Relaxed structures: Im-3m W(110) on Imma BaAg2(112)

8 cells of W(110) on 1 of BaAg2(112), with [001] along [11-1]; the film is strained by −0.4% and −0.8% in the plane and +0.6% along its normal. The learned potential PET-MAD placed the film on the substrate, for up to three pairs of terminations. DFT then relaxed up to 6 Å on each side of the interface, with the rest of the substrate held and the rest of the film rigid, and the same atoms of each slab alone.

The interface (16 Ag, 8 Ba and 48 W atoms), relaxed in r2SCAN+rVV10:
72
Lattice="6.2887 0 0 3.1265 8.8625 0 0 0 38.4" pbc="T T F"
Ag 6.513 5.941 7.547
Ba 2.061 0.15 7.702
Ag 2.094 3.941 7.944
Ag 8.335 7.981 8.536
Ba 5.181 2.791 8.623
Ag 3.99 5.965 8.861
Ag 2.047 2.423 10.293
Ag 3.968 0.407 10.743
Ba 7.198 5.635 10.668
Ag 4.003 4.549 11.403
Ba 3.912 8.167 11.597
Ag 5.927 2.486 11.892
Ag 7.139 7.933 13.302
Ba 2.806 2.253 13.471
Ag 2.711 5.794 13.686
Ag 5.811 1.129 14.479
Ba 5.757 4.662 14.553
Ag 4.733 7.75 14.795
Ba 8.148 7.46 16.576
Ba 1.962 1.339 16.853
Ag 5.102 2.125 17.31
Ag 3.362 4.391 17.317
Ag 5.041 6.67 17.443
Ag 6.8 4.394 17.511
W 5.061 4.415 19.684
W 5.088 0.008 19.769
W 3.514 2.182 19.789
W 6.652 2.194 19.793
W 1.959 4.401 19.818
W 3.473 6.629 19.801
W 6.668 6.626 19.776
W 5.073 8.8 19.821
W 1.935 2.187 21.994
W 5.082 2.203 21.952
W 3.509 4.403 21.986
W 6.651 4.41 21.977
W 5.075 6.602 21.959
W 8.219 6.629 21.991
W 3.495 8.836 21.989
W 6.644 8.833 21.984
W 3.509 2.189 24.226
W 6.654 2.191 24.225
W 1.934 4.406 24.223
W 5.078 4.404 24.223
W 3.502 6.62 24.226
W 6.646 6.62 24.226
W 5.069 8.833 24.222
W 8.214 8.841 24.221
W 1.938 2.189 26.467
W 5.083 2.189 26.467
W 3.506 4.405 26.467
W 6.651 4.405 26.467
W 5.074 6.621 26.467
W 8.218 6.621 26.467
W 3.497 8.836 26.467
W 6.642 8.836 26.467
W 3.514 2.187 28.705
W 6.658 2.187 28.705
W 1.937 4.403 28.705
W 5.081 4.403 28.705
W 3.505 6.619 28.705
W 6.649 6.619 28.705
W 5.072 8.834 28.705
W 8.217 8.834 28.705
W 1.948 2.185 30.87
W 5.092 2.185 30.87
W 3.515 4.401 30.87
W 6.66 4.401 30.87
W 5.083 6.617 30.87
W 8.227 6.617 30.87
W 3.507 8.832 30.87
W 6.651 8.832 30.87

The slab of Imma BaAg2(112) alone (16 Ag and 8 Ba atoms), relaxed in r2SCAN+rVV10:
24
Lattice="6.2887 0 0 3.1265 8.8625 0 0 0 24" pbc="T T F"
Ag 6.513 5.941 6.974
Ba 2.061 0.15 7.129
Ag 2.094 3.941 7.371
Ag 8.335 7.981 7.963
Ba 5.181 2.791 8.05
Ag 3.99 5.965 8.287
Ag 2.047 2.423 9.72
Ba 7.198 5.635 10.095
Ag 3.968 0.407 10.17
Ag 4.003 4.549 10.83
Ba 3.912 8.167 11.024
Ag 5.927 2.486 11.319
Ag 7.124 7.891 12.701
Ba 2.834 2.197 12.987
Ag 2.74 5.81 13.183
Ag 5.948 1.094 13.837
Ba 5.831 4.728 13.915
Ag 4.722 7.957 14.3
Ag 2.741 4.407 15.719
Ba 7.852 7.575 15.959
Ag 4.691 2.375 16.051
Ag 4.651 6.428 16.627
Ba 1.551 1.384 16.928
Ag 6.491 4.421 17.037

The strained slab of Im-3m W(110) alone (48 W atoms), relaxed in r2SCAN+rVV10:
48
Lattice="6.2887 0 0 3.1265 8.8625 0 0 0 25.6" pbc="T T F"
W 3.501 2.197 7.267
W 6.645 2.197 7.267
W 1.924 4.413 7.267
W 5.068 4.413 7.267
W 3.492 6.629 7.267
W 6.636 6.629 7.267
W 5.059 8.844 7.267
W 8.204 8.844 7.267
W 1.928 2.197 9.434
W 5.072 2.197 9.434
W 3.495 4.413 9.434
W 6.64 4.413 9.434
W 5.063 6.628 9.434
W 8.208 6.628 9.434
W 3.487 8.844 9.434
W 6.631 8.844 9.434
W 3.499 2.197 11.684
W 6.644 2.198 11.684
W 1.923 4.413 11.684
W 5.067 4.413 11.684
W 3.49 6.629 11.684
W 6.635 6.629 11.684
W 5.058 8.845 11.684
W 8.203 8.845 11.684
W 1.927 2.198 13.926
W 5.071 2.198 13.926
W 3.494 4.414 13.926
W 6.639 4.414 13.926
W 5.062 6.629 13.926
W 8.206 6.629 13.926
W 3.485 8.845 13.926
W 6.63 8.845 13.926
W 3.502 2.196 16.163
W 6.646 2.196 16.163
W 1.925 4.412 16.163
W 5.069 4.412 16.163
W 3.493 6.627 16.163
W 6.637 6.627 16.163
W 5.06 8.843 16.163
W 8.205 8.843 16.163
W 1.936 2.194 18.328
W 5.08 2.194 18.328
W 3.503 4.409 18.328
W 6.648 4.409 18.328
W 5.071 6.625 18.328
W 8.216 6.625 18.328
W 3.495 8.841 18.328
W 6.639 8.841 18.328

The interface (16 Ag, 8 Ba and 48 W atoms), relaxed in r2SCAN+rVV10:
72
Lattice="6.2887 0 0 3.1265 8.8625 0 0 0 38.4" pbc="T T F"
Ba 3.034 6.112 7.242
Ag 3.455 2.698 7.278
Ag 5.191 0.56 7.574
Ag 6.343 5.904 8.926
Ba 2.114 0.249 9.158
Ag 2.026 3.889 9.392
Ag 8.328 7.975 9.979
Ba 5.173 2.778 10.122
Ag 3.957 5.946 10.452
Ag 2.039 2.446 11.821
Ba 7.185 5.643 12.141
Ag 3.957 0.396 12.27
Ag 4.066 4.598 12.911
Ba 3.867 8.188 13.059
Ag 5.99 2.586 13.478
Ag 6.841 7.922 14.844
Ba 2.924 2.296 15.007
Ag 2.658 5.637 15.095
Ba 5.943 5.209 16.656
Ba 2.978 8.211 17.028
Ag 2.856 4.64 17.742
Ag 6.089 8.789 17.663
Ag 1.206 2.309 17.781
Ag 4.601 2.297 17.788
W 2.904 2.313 20.009
W 6.042 6.758 20.035
W 1.335 0.078 20.081
W 4.49 0.081 20.093
W 6.05 2.295 20.136
W 4.503 4.53 20.064
W 7.584 4.522 20.08
W 2.898 6.7 20.094
W 2.908 0.089 22.246
W 6.051 0.077 22.288
W 1.338 2.298 22.282
W 4.477 2.304 22.281
W 2.901 4.504 22.252
W 6.045 4.526 22.28
W 4.474 6.727 22.271
W 7.612 6.728 22.274
W 1.338 0.081 24.519
W 4.482 0.083 24.518
W 2.906 2.297 24.518
W 6.051 2.3 24.517
W 4.475 4.515 24.519
W 7.619 4.515 24.518
W 2.897 6.727 24.513
W 6.043 6.733 24.512
W 2.911 0.083 26.76
W 6.055 0.083 26.76
W 1.334 2.299 26.76
W 4.479 2.299 26.76
W 2.902 4.514 26.76
W 6.046 4.514 26.76
W 4.47 6.73 26.76
W 7.614 6.73 26.76
W 1.342 0.081 28.998
W 4.486 0.081 28.998
W 2.909 2.296 28.998
W 6.054 2.296 28.998
W 4.477 4.512 28.998
W 7.621 4.512 28.998
W 2.9 6.728 28.998
W 6.045 6.728 28.998
W 2.92 0.079 31.163
W 6.065 0.079 31.163
W 1.344 2.294 31.163
W 4.488 2.294 31.163
W 2.911 4.51 31.163
W 6.056 4.51 31.163
W 4.479 6.726 31.163
W 7.623 6.726 31.163

The slab of Imma BaAg2(112) alone (16 Ag and 8 Ba atoms), relaxed in r2SCAN+rVV10:
24
Lattice="6.2887 0 0 3.1265 8.8625 0 0 0 24" pbc="T T F"
Ba 3.034 6.112 6.623
Ag 3.455 2.698 6.658
Ag 5.191 0.56 6.955
Ag 6.343 5.904 8.306
Ba 2.114 0.249 8.538
Ag 2.026 3.889 8.773
Ag 8.328 7.975 9.36
Ba 5.173 2.778 9.503
Ag 3.957 5.946 9.833
Ag 2.039 2.446 11.201
Ba 7.185 5.643 11.521
Ag 3.957 0.396 11.651
Ag 3.985 4.553 12.351
Ba 3.899 8.173 12.461
Ag 5.909 2.511 12.792
Ag 7.148 7.88 14.16
Ba 2.783 2.147 14.52
Ag 2.769 5.849 14.652
Ag 5.935 1.068 15.214
Ba 5.833 4.702 15.466
Ag 4.746 7.918 15.68
Ag 2.766 4.407 17.047
Ag 4.509 2.272 17.324
Ba 8.076 7.733 17.384

The interface (16 Ag, 8 Ba and 48 W atoms), relaxed in r2SCAN+rVV10:
72
Lattice="6.2887 0 0 3.1265 8.8625 0 0 0 38.4" pbc="T T F"
Ag 5.155 0.415 6.973
Ba 2.039 0.198 8.414
Ag 6.5 5.968 8.411
Ag 2.101 3.993 8.827
Ba 5.186 2.781 9.408
Ag 8.317 7.954 9.389
Ag 4.001 5.979 9.721
Ag 2.048 2.415 11.13
Ba 7.198 5.632 11.535
Ag 3.969 0.401 11.583
Ag 4.007 4.547 12.265
Ba 3.911 8.169 12.436
Ag 5.916 2.486 12.74
Ag 7.113 7.829 14.087
Ba 2.81 2.235 14.284
Ag 2.74 5.663 14.709
Ag 5.72 1.094 15.197
Ag 4.674 7.708 15.526
Ba 5.805 4.553 15.785
Ba 7.902 7.553 17.28
Ba 1.652 1.411 17.517
Ag 2.983 4.457 17.901
Ag 4.752 2.155 17.958
Ag 4.705 6.72 18.111
W 4.703 4.391 20.24
W 3.102 2.182 20.378
W 6.24 2.162 20.396
W 7.759 4.371 20.355
W 3.059 6.567 20.392
W 6.255 6.611 20.389
W 4.65 8.775 20.417
W 7.797 8.839 20.399
W 4.664 2.185 22.543
W 1.519 2.165 22.579
W 3.086 4.377 22.551
W 6.23 4.382 22.56
W 4.657 6.573 22.551
W 7.8 6.593 22.584
W 6.225 8.812 22.58
W 9.365 8.807 22.586
W 3.09 2.164 24.814
W 6.236 2.166 24.814
W 4.657 4.377 24.806
W 7.802 4.38 24.807
W 3.081 6.591 24.815
W 6.226 6.592 24.814
W 4.648 8.808 24.812
W 7.793 8.815 24.81
W 1.519 2.163 27.053
W 4.663 2.163 27.053
W 3.086 4.378 27.053
W 6.231 4.378 27.053
W 4.654 6.594 27.053
W 7.798 6.594 27.053
W 6.222 8.81 27.053
W 9.366 8.81 27.053
W 3.094 2.16 29.291
W 6.238 2.16 29.291
W 4.661 4.376 29.291
W 7.806 4.376 29.291
W 3.085 6.592 29.291
W 6.229 6.592 29.291
W 4.652 8.807 29.291
W 7.797 8.807 29.291
W 1.528 2.158 31.456
W 4.672 2.158 31.456
W 3.095 4.374 31.456
W 6.24 4.374 31.456
W 4.663 6.59 31.456
W 7.808 6.59 31.456
W 6.231 8.805 31.456
W 9.375 8.805 31.456

The slab of Imma BaAg2(112) alone (16 Ag and 8 Ba atoms), relaxed in r2SCAN+rVV10:
24
Lattice="6.2887 0 0 3.1265 8.8625 0 0 0 25.6" pbc="T T F"
Ag 5.155 0.415 7.153
Ba 2.039 0.198 8.593
Ag 6.5 5.968 8.591
Ag 2.101 3.993 9.007
Ba 5.186 2.781 9.588
Ag 8.317 7.954 9.569
Ag 4.001 5.979 9.901
Ag 2.048 2.415 11.31
Ba 7.198 5.632 11.715
Ag 3.969 0.401 11.762
Ag 4.007 4.547 12.445
Ba 3.911 8.169 12.616
Ag 5.916 2.486 12.919
Ag 7.099 7.878 14.302
Ba 2.81 2.175 14.55
Ag 2.728 5.824 14.766
Ag 5.92 1.074 15.409
Ba 5.834 4.691 15.623
Ag 4.715 7.98 15.91
Ag 2.848 4.42 17.239
Ag 4.47 2.161 17.548
Ba 7.789 7.567 17.566
Ag 4.573 6.498 18.265
Ba 1.343 1.5 18.487
